Relaxed structures from a DFT study of B on C's site at the Lomer edge dislocation in C (Fd-3m)

They can include metastable forms and reference structures, such as a clean host or a free molecule. Learned potentials proposed many of the starting structures, and made any amorphous part.

The defect in the dipole's cell (BC559, charge -1), relaxed in r2SCAN:
560
Lattice="12.608 -12.6352 -1.2587 12.6073 12.6352 1.2585 0 0 10.0687" pbc="T T T"
C 12.606 -11.271 -0.001
C 13.979 -10.378 -0.001
C 11.469 -10.334 -0.001
C 12.908 -7.665 -0.001
C 15.446 -7.687 -0.001
C 7.975 -7.567 0
C 10.435 -7.63 -0.001
C 11.686 -6.757 -0.001
C 14.19 -6.77 -0.001
C 16.752 -6.781 -0.001
C 6.722 -6.734 -0.001
C 9.223 -6.74 -0.001
C 5.481 -4.23 -0.001
C 7.963 -4.23 -0.001
C 10.399 -4.131 -0.001
C 12.866 -4.07 -0.001
C 15.412 -4.032 -0.001
C 18.017 -3.97 -0.001
C 20.642 -3.97 -0.001
C 6.722 -3.432 -0.001
C 4.309 -3.303 -0.001
C 9.135 -3.303 -0.001
C 11.558 -3.19 -0.001
C 14.064 -3.148 -0.001
C 16.649 -3.088 -0.001
C 22.01 -3.088 -0.001
C 19.329 -2.997 -0.001
C 5.923 -0.846 -0.001
C 7.522 -0.847 -0.001
C 0.98 -0.471 0
C 3.496 -0.543 0
C 9.95 -0.546 -0.001
C 12.464 -0.473 -0.001
C 14.999 -0.424 -0.001
C 23.658 -0.42 0.001
C 17.607 -0.311 -0.001
C 21.052 -0.31 -0.001
C 12.465 -12.158 1.257
C 14.064 -9.484 1.258
C 11.559 -9.442 1.258
C 12.867 -8.562 1.258
C 15.412 -8.6 1.258
C 10.399 -8.5 1.258
C 6.721 -5.899 1.258
C 9.223 -5.893 1.258
C 11.686 -5.874 1.258
C 14.19 -5.862 1.258
C 16.752 -5.852 1.258
C 19.329 -5.846 1.258
C 5.468 -5.065 1.258
C 7.975 -5.065 1.258
C 10.435 -5.002 1.258
C 12.908 -4.966 1.258
C 15.446 -4.945 1.258
C 18.034 -4.904 1.258
C 6.722 -2.623 1.258
C 4.376 -2.436 1.258
C 9.068 -2.437 1.258
C 11.468 -2.297 1.258
C 13.979 -2.253 1.258
C 16.582 -2.183 1.258
C 22.076 -2.183 1.258
C 19.329 -2.074 1.258
C 5.636 -1.673 1.258
C 7.808 -1.674 1.258
C 3.315 -1.431 1.258
C 10.13 -1.433 1.258
C 12.605 -1.36 1.258
C 15.14 -1.308 1.258
C 23.519 -1.306 1.258
C 17.775 -1.188 1.258
C 20.886 -1.187 1.258
C 5.168 1.191 1.258
C 8.277 1.189 1.259
C 2.533 1.312 1.258
C 10.912 1.31 1.258
C 13.446 1.362 1.258
C 15.921 1.435 1.258
C 22.738 1.438 1.258
C 18.244 1.675 1.258
C 20.416 1.676 1.258
C 6.719 2.075 1.258
C 3.975 2.187 1.258
C 9.467 2.184 1.259
C 12.072 2.256 1.258
C 14.583 2.3 1.258
C 16.984 2.438 1.259
C 21.676 2.441 1.258
C 19.33 2.625 1.258
C 5.426 4.907 1.258
C 8.016 4.906 1.258
C 10.605 4.947 1.258
C 13.143 4.97 1.257
C 15.616 5.004 1.258
C 18.076 5.068 1.258
C 6.721 5.849 1.258
C 9.298 5.854 1.258
C 11.861 5.867 1.256
C 14.365 5.879 1.256
C 16.828 5.896 1.258
C 15.652 8.504 1.257
C 10.639 8.603 1.258
C 13.184 8.563 1.264
C 14.494 9.448 1.259
C 11.987 9.489 1.259
C 12.606 -11.272 2.516
C 13.979 -10.379 2.516
C 11.469 -10.335 2.516
C 12.908 -7.665 2.517
C 15.446 -7.687 2.516
C 7.975 -7.567 2.517
C 10.435 -7.63 2.517
C 11.686 -6.758 2.517
C 14.19 -6.77 2.516
C 16.752 -6.781 2.517
C 6.722 -6.734 2.517
C 9.223 -6.74 2.517
C 5.481 -4.23 2.517
C 7.963 -4.23 2.517
C 10.399 -4.131 2.516
C 12.866 -4.07 2.516
C 15.412 -4.032 2.516
C 18.017 -3.97 2.516
C 20.642 -3.97 2.517
C 6.722 -3.432 2.517
C 4.309 -3.302 2.517
C 9.135 -3.303 2.517
C 11.558 -3.19 2.516
C 14.064 -3.148 2.517
C 16.649 -3.088 2.516
C 22.01 -3.088 2.517
C 19.329 -2.998 2.516
C 5.923 -0.846 2.517
C 7.522 -0.847 2.517
C 0.98 -0.471 2.516
C 3.496 -0.542 2.516
C 9.95 -0.546 2.517
C 12.464 -0.473 2.517
C 14.999 -0.424 2.517
C 23.658 -0.42 2.515
C 17.607 -0.311 2.516
C 21.053 -0.31 2.516
C 4.999 0.314 2.516
C 8.444 0.312 2.517
C 2.392 0.428 2.516
C 11.052 0.426 2.517
C 13.587 0.475 2.516
C 16.101 0.547 2.516
C 22.558 0.551 2.515
C 18.531 0.848 2.516
C 20.13 0.849 2.516
C 6.721 3 2.517
C 4.041 3.091 2.517
C 9.401 3.089 2.517
C 11.987 3.151 2.517
C 14.493 3.193 2.517
C 16.917 3.305 2.516
C 21.742 3.307 2.517
C 19.329 3.434 2.517
C 5.408 3.973 2.517
C 8.033 3.972 2.517
C 10.638 4.035 2.517
C 13.185 4.074 2.517
C 15.653 4.134 2.517
C 18.088 4.232 2.517
C 20.57 4.233 2.517
C 16.827 6.742 2.517
C 9.298 6.783 2.517
C 11.861 6.773 2.517
C 14.364 6.761 2.517
C 15.615 7.634 2.517
C 8.016 7.731 2.517
C 10.605 7.691 2.517
C 13.143 7.672 2.517
C 14.584 10.339 2.517
C 12.071 10.383 2.516
C 13.447 11.277 2.516
C 12.465 -12.159 3.775
C 14.064 -9.484 3.775
C 11.559 -9.442 3.775
C 12.867 -8.562 3.775
C 15.412 -8.6 3.775
C 10.399 -8.501 3.775
C 6.722 -5.899 3.775
C 9.223 -5.893 3.775
C 11.686 -5.874 3.775
C 14.19 -5.862 3.775
C 16.752 -5.852 3.775
C 19.329 -5.846 3.775
C 5.468 -5.065 3.775
C 7.975 -5.065 3.775
C 10.435 -5.002 3.775
C 12.908 -4.966 3.775
C 15.445 -4.945 3.775
C 18.034 -4.904 3.775
C 6.722 -2.623 3.775
C 4.376 -2.436 3.775
C 9.068 -2.437 3.775
C 11.468 -2.297 3.775
C 13.979 -2.253 3.775
C 16.582 -2.183 3.775
C 22.076 -2.183 3.775
C 19.329 -2.073 3.775
C 5.636 -1.673 3.775
C 7.808 -1.674 3.775
C 3.315 -1.429 3.772
C 10.13 -1.433 3.775
C 12.605 -1.36 3.775
C 15.14 -1.308 3.775
C 23.518 -1.303 3.771
C 17.775 -1.188 3.775
C 20.886 -1.187 3.775
C 5.167 1.19 3.775
C 8.277 1.189 3.775
C 2.533 1.312 3.775
C 10.912 1.31 3.775
C 13.446 1.362 3.775
C 15.921 1.435 3.775
C 22.738 1.437 3.775
C 18.244 1.675 3.775
C 20.416 1.676 3.775
C 6.719 2.075 3.775
C 3.974 2.186 3.775
C 9.467 2.184 3.775
C 12.072 2.256 3.775
C 14.583 2.3 3.775
C 16.984 2.438 3.774
C 21.676 2.44 3.775
C 19.33 2.625 3.775
C 5.426 4.907 3.775
C 8.016 4.906 3.775
C 10.605 4.947 3.775
C 13.143 4.97 3.776
C 15.616 5.004 3.775
C 18.076 5.068 3.775
C 6.721 5.849 3.775
C 9.298 5.854 3.775
C 11.861 5.867 3.777
C 14.365 5.879 3.777
C 16.828 5.896 3.775
C 15.652 8.504 3.776
C 10.639 8.603 3.776
C 13.184 8.563 3.77
C 14.494 9.448 3.774
C 11.987 9.489 3.774
C 12.606 -11.273 5.034
C 13.979 -10.379 5.034
C 11.469 -10.335 5.034
C 12.908 -7.666 5.034
C 15.445 -7.687 5.034
C 7.975 -7.567 5.034
C 10.436 -7.631 5.034
C 11.686 -6.758 5.034
C 14.19 -6.77 5.034
C 16.752 -6.781 5.034
C 6.723 -6.734 5.034
C 9.223 -6.74 5.034
C 5.481 -4.23 5.034
C 7.963 -4.23 5.034
C 10.399 -4.131 5.034
C 12.866 -4.07 5.034
C 15.412 -4.032 5.034
C 18.016 -3.97 5.034
C 20.64 -3.97 5.034
C 6.722 -3.432 5.034
C 4.307 -3.304 5.034
C 9.135 -3.303 5.034
C 11.558 -3.19 5.034
C 14.064 -3.148 5.034
C 16.649 -3.088 5.034
C 22.012 -3.089 5.033
C 19.329 -2.998 5.034
C 5.922 -0.846 5.034
C 7.522 -0.847 5.034
C 0.98 -0.472 5.034
C 3.494 -0.545 5.034
C 9.95 -0.546 5.034
C 12.464 -0.473 5.034
C 14.999 -0.424 5.034
C 23.66 -0.423 5.033
C 17.607 -0.311 5.034
C 21.053 -0.311 5.034
C 4.998 0.313 5.034
C 8.444 0.312 5.034
C 2.391 0.427 5.034
C 11.052 0.426 5.034
C 13.587 0.475 5.034
C 16.102 0.548 5.034
C 22.559 0.549 5.034
C 18.53 0.848 5.034
C 20.13 0.849 5.034
C 6.721 2.999 5.034
C 4.041 3.091 5.034
C 9.4 3.087 5.032
C 11.987 3.15 5.033
C 14.493 3.192 5.033
C 16.918 3.303 5.032
C 21.742 3.306 5.034
C 19.33 3.434 5.033
C 5.408 3.973 5.034
C 8.032 3.971 5.033
C 10.635 4.031 5.033
C 13.184 4.074 5.035
C 15.656 4.13 5.032
C 18.089 4.231 5.033
C 20.571 4.232 5.033
C 16.828 6.742 5.034
C 9.298 6.783 5.034
C 11.862 6.774 5.037
C 14.364 6.761 5.036
C 15.615 7.634 5.035
C 8.016 7.731 5.034
C 10.606 7.69 5.035
C 13.145 7.679 5.028
C 14.589 10.345 5.032
C 12.066 10.389 5.031
C 13.447 11.279 5.032
C 12.465 -12.159 6.293
C 14.064 -9.484 6.292
C 11.559 -9.442 6.292
C 12.867 -8.562 6.292
C 15.412 -8.6 6.292
C 10.399 -8.501 6.292
C 6.725 -5.899 6.292
C 9.224 -5.892 6.292
C 11.686 -5.874 6.292
C 14.189 -5.862 6.292
C 16.751 -5.851 6.292
C 19.325 -5.846 6.292
C 5.473 -5.067 6.292
C 7.977 -5.066 6.292
C 10.436 -5.002 6.292
C 12.908 -4.966 6.292
C 15.445 -4.945 6.292
C 18.032 -4.904 6.292
C 6.722 -2.623 6.292
C 4.375 -2.437 6.292
C 9.068 -2.437 6.292
C 11.468 -2.297 6.292
C 13.979 -2.253 6.292
C 16.582 -2.183 6.292
C 22.078 -2.185 6.292
C 19.329 -2.074 6.292
C 5.635 -1.674 6.292
C 7.808 -1.674 6.292
C 3.312 -1.433 6.292
C 10.13 -1.433 6.292
C 12.605 -1.359 6.292
C 15.14 -1.308 6.292
C 23.522 -1.308 6.292
C 17.775 -1.188 6.292
C 20.887 -1.188 6.292
C 5.167 1.19 6.292
C 8.277 1.189 6.292
C 2.533 1.311 6.292
C 10.912 1.31 6.292
C 13.447 1.362 6.292
C 15.921 1.435 6.292
C 22.738 1.436 6.292
C 18.244 1.675 6.292
C 20.416 1.676 6.292
C 6.72 2.075 6.292
C 3.974 2.186 6.292
C 9.467 2.185 6.292
C 12.072 2.256 6.292
C 14.583 2.3 6.292
C 16.984 2.438 6.292
C 21.676 2.44 6.292
C 19.33 2.625 6.292
C 5.426 4.907 6.292
C 8.015 4.906 6.292
C 10.602 4.941 6.287
C 13.143 4.971 6.294
C 15.619 4.998 6.287
C 18.077 5.068 6.292
C 6.719 5.848 6.292
C 9.295 5.853 6.292
C 11.849 5.86 6.296
C 14.374 5.872 6.296
C 16.83 5.894 6.292
C 15.65 8.504 6.293
C 10.64 8.601 6.293
C 13.19 8.588 6.262
C 11.992 9.494 6.282
C 14.49 9.451 6.282
C 12.606 -11.272 7.551
C 13.979 -10.379 7.551
C 11.469 -10.335 7.551
C 12.908 -7.665 7.551
C 15.445 -7.687 7.551
C 7.976 -7.567 7.551
C 10.436 -7.63 7.551
C 11.686 -6.758 7.551
C 14.19 -6.77 7.551
C 16.751 -6.781 7.551
C 6.723 -6.734 7.551
C 9.223 -6.74 7.551
C 5.481 -4.23 7.551
C 7.963 -4.23 7.551
C 10.399 -4.131 7.551
C 12.866 -4.069 7.551
C 15.412 -4.032 7.551
C 18.016 -3.97 7.551
C 20.64 -3.97 7.551
C 6.722 -3.432 7.551
C 4.307 -3.304 7.551
C 9.135 -3.303 7.551
C 11.558 -3.19 7.551
C 14.064 -3.148 7.551
C 16.649 -3.088 7.551
C 22.012 -3.089 7.551
C 19.329 -2.998 7.551
C 5.922 -0.846 7.551
C 7.522 -0.847 7.551
C 0.98 -0.472 7.551
C 3.494 -0.545 7.551
C 9.95 -0.546 7.551
C 12.464 -0.473 7.551
C 14.999 -0.424 7.551
C 23.66 -0.423 7.551
C 17.607 -0.311 7.551
C 21.053 -0.31 7.551
C 4.998 0.313 7.551
C 8.444 0.312 7.551
C 2.391 0.427 7.551
C 11.052 0.426 7.551
C 13.587 0.475 7.551
C 16.102 0.548 7.551
C 22.559 0.549 7.551
C 18.53 0.848 7.551
C 20.13 0.849 7.551
C 6.721 3 7.551
C 4.041 3.091 7.551
C 9.402 3.089 7.551
C 11.987 3.15 7.551
C 14.493 3.192 7.551
C 16.917 3.304 7.551
C 21.742 3.306 7.551
C 19.329 3.434 7.551
C 5.408 3.973 7.551
C 8.032 3.972 7.551
C 10.636 4.033 7.551
C 13.184 4.074 7.551
C 15.654 4.132 7.551
C 18.088 4.232 7.551
C 20.571 4.233 7.551
C 14.393 6.737 7.551
C 16.835 6.744 7.551
C 9.288 6.786 7.551
C 11.828 6.751 7.551
C 15.621 7.625 7.551
C 8.01 7.729 7.551
C 10.596 7.679 7.551
B 13.14 7.67 7.551
C 14.581 10.337 7.551
C 12.074 10.381 7.551
C 13.446 11.276 7.551
C 12.465 -12.158 8.81
C 14.064 -9.484 8.809
C 11.559 -9.442 8.809
C 12.867 -8.562 8.809
C 15.412 -8.6 8.809
C 10.399 -8.501 8.809
C 6.722 -5.899 8.81
C 9.223 -5.892 8.809
C 11.686 -5.874 8.809
C 14.19 -5.862 8.809
C 16.752 -5.852 8.809
C 19.329 -5.846 8.81
C 5.468 -5.065 8.809
C 7.975 -5.065 8.81
C 10.435 -5.002 8.809
C 12.908 -4.966 8.809
C 15.445 -4.945 8.809
C 18.034 -4.904 8.809
C 6.722 -2.623 8.809
C 4.376 -2.436 8.809
C 9.068 -2.437 8.809
C 11.468 -2.297 8.809
C 13.979 -2.253 8.809
C 16.582 -2.183 8.809
C 22.076 -2.183 8.81
C 19.329 -2.073 8.809
C 5.636 -1.673 8.81
C 7.808 -1.674 8.809
C 3.315 -1.429 8.812
C 10.13 -1.433 8.809
C 12.605 -1.359 8.809
C 15.14 -1.308 8.809
C 23.518 -1.303 8.813
C 17.775 -1.188 8.809
C 20.886 -1.187 8.81
C 5.167 1.19 8.809
C 8.277 1.189 8.81
C 2.533 1.312 8.809
C 10.912 1.31 8.81
C 13.446 1.362 8.81
C 15.921 1.435 8.81
C 22.738 1.437 8.809
C 18.244 1.675 8.809
C 20.416 1.676 8.809
C 6.72 2.075 8.809
C 3.974 2.186 8.809
C 9.467 2.185 8.81
C 12.072 2.256 8.809
C 14.583 2.3 8.809
C 16.984 2.438 8.81
C 21.676 2.44 8.809
C 19.33 2.625 8.809
C 5.426 4.907 8.81
C 8.015 4.906 8.81
C 10.602 4.941 8.815
C 13.143 4.971 8.808
C 15.619 4.998 8.815
C 18.077 5.068 8.81
C 6.719 5.848 8.81
C 9.295 5.853 8.81
C 11.849 5.86 8.806
C 14.374 5.872 8.806
C 16.83 5.894 8.81
C 15.65 8.503 8.808
C 10.64 8.601 8.808
C 13.19 8.589 8.839
C 11.992 9.494 8.82
C 14.49 9.451 8.82
C 4.999 0.314 10.069
C 8.444 0.312 10.068
C 2.392 0.428 10.069
C 11.052 0.426 10.068
C 13.587 0.475 10.068
C 16.101 0.548 10.068
C 22.558 0.551 10.069
C 18.53 0.849 10.068
C 20.13 0.849 10.068
C 6.721 2.999 10.068
C 4.041 3.091 10.068
C 9.4 3.087 10.07
C 11.987 3.15 10.069
C 14.493 3.192 10.068
C 16.918 3.303 10.07
C 21.742 3.307 10.068
C 19.33 3.434 10.068
C 5.408 3.973 10.068
C 8.032 3.971 10.068
C 10.634 4.031 10.07
C 13.184 4.074 10.066
C 15.656 4.13 10.07
C 18.089 4.232 10.068
C 20.571 4.233 10.068
C 16.828 6.742 10.068
C 9.298 6.783 10.068
C 11.862 6.774 10.065
C 14.364 6.761 10.065
C 15.615 7.634 10.067
C 8.016 7.731 10.068
C 10.606 7.69 10.067
C 13.145 7.68 10.074
C 14.589 10.345 10.07
C 12.066 10.389 10.071
C 13.447 11.279 10.069
